Relaxed crystal structures

NaLaScNbO6 (C2/m), relaxed in r2SCAN:
{"group": "C2/m", "cell": {"a": 7.926, "b": 8.019, "c": 8.026, "beta": 90.11}, "sites": [["Na", "4g", 0, 0.2471, 0], ["La", "4h", 0, 0.2456, 0.5], ["Sc", "4i", 0.2517, 0, 0.7553], ["Nb", "4i", 0.2491, 0, 0.2351], ["O", "4i", 0.008, 0, 0.2022], ["O", "4i", 0.1885, 0, 0.4984], ["O", "4i", 0.3086, 0, 0.0083], ["O", "4i", 0.4939, 0, 0.3163], ["O", "8j", 0.2516, 0.2431, 0.2757]]}

Sr3Nb2O8 (R-3m), relaxed in r2SCAN:
{"group": "R-3m", "cell": {"a": 5.927, "c": 20.096}, "sites": [["Sr", "3a", 0, 0, 0], ["Sr", "6c", 0, 0, 0.1945], ["Nb", "6c", 0, 0, 0.404], ["O", "6c", 0, 0, 0.3131], ["O", "18h", 0.1704, -0.1704, 0.5659]]}

KNaTaNbO6 (R-3), relaxed in r2SCAN:
{"group": "R-3", "cell": {"a": 5.392, "c": 33.403}, "sites": [["Na", "6c", 0, 0, 0.6786], ["K", "6c", 0, 0, 0.1808], ["Ta", "6c", 0, 0, 0.0709], ["Nb", "6c", 0, 0, 0.4178], ["O", "18f", 0.6763, 0.9234, 0.112], ["O", "18f", 0.6584, 0.7244, 0.044]]}

Na2TaNbO6 (R3), relaxed in r2SCAN:
{"group": "R3", "cell": {"a": 5.485, "c": 13.692}, "sites": [["Na", "3a", 0, 0, 0.27], ["Na", "3a", 0, 0, 0.7707], ["Nb", "3a", 0, 0, 0.0109], ["Ta", "3a", 0, 0, 0.5106], ["O", "9b", 0.1017, 0.337, 0.0819], ["O", "9b", 0.6634, 0.8996, 0.5817]]}

Na2TaNbO6 (P21), relaxed in r2SCAN:
{"group": "P2_1", "cell": {"a": 5.473, "b": 5.541, "c": 7.76, "beta": 89.99}, "sites": [["Na", "2a", 0.7416, 0.04, 0.0004], ["Na", "2a", 0.7477, 0.9924, 0.5004], ["Nb", "2a", 0.2464, 0.0167, 0.7506], ["Ta", "2a", 0.2465, 0.0164, 0.2498], ["O", "2a", 0.8195, 0.4812, -0.0001], ["O", "2a", 0.6826, 0.5084, 0.5002], ["O", "2a", 0.4622, 0.2852, 0.7853], ["O", "2a", 0.0403, 0.7094, 0.7153], ["O", "2a", 0.4607, 0.2855, 0.214], ["O", "2a", 0.0396, 0.7101, 0.2841]]}
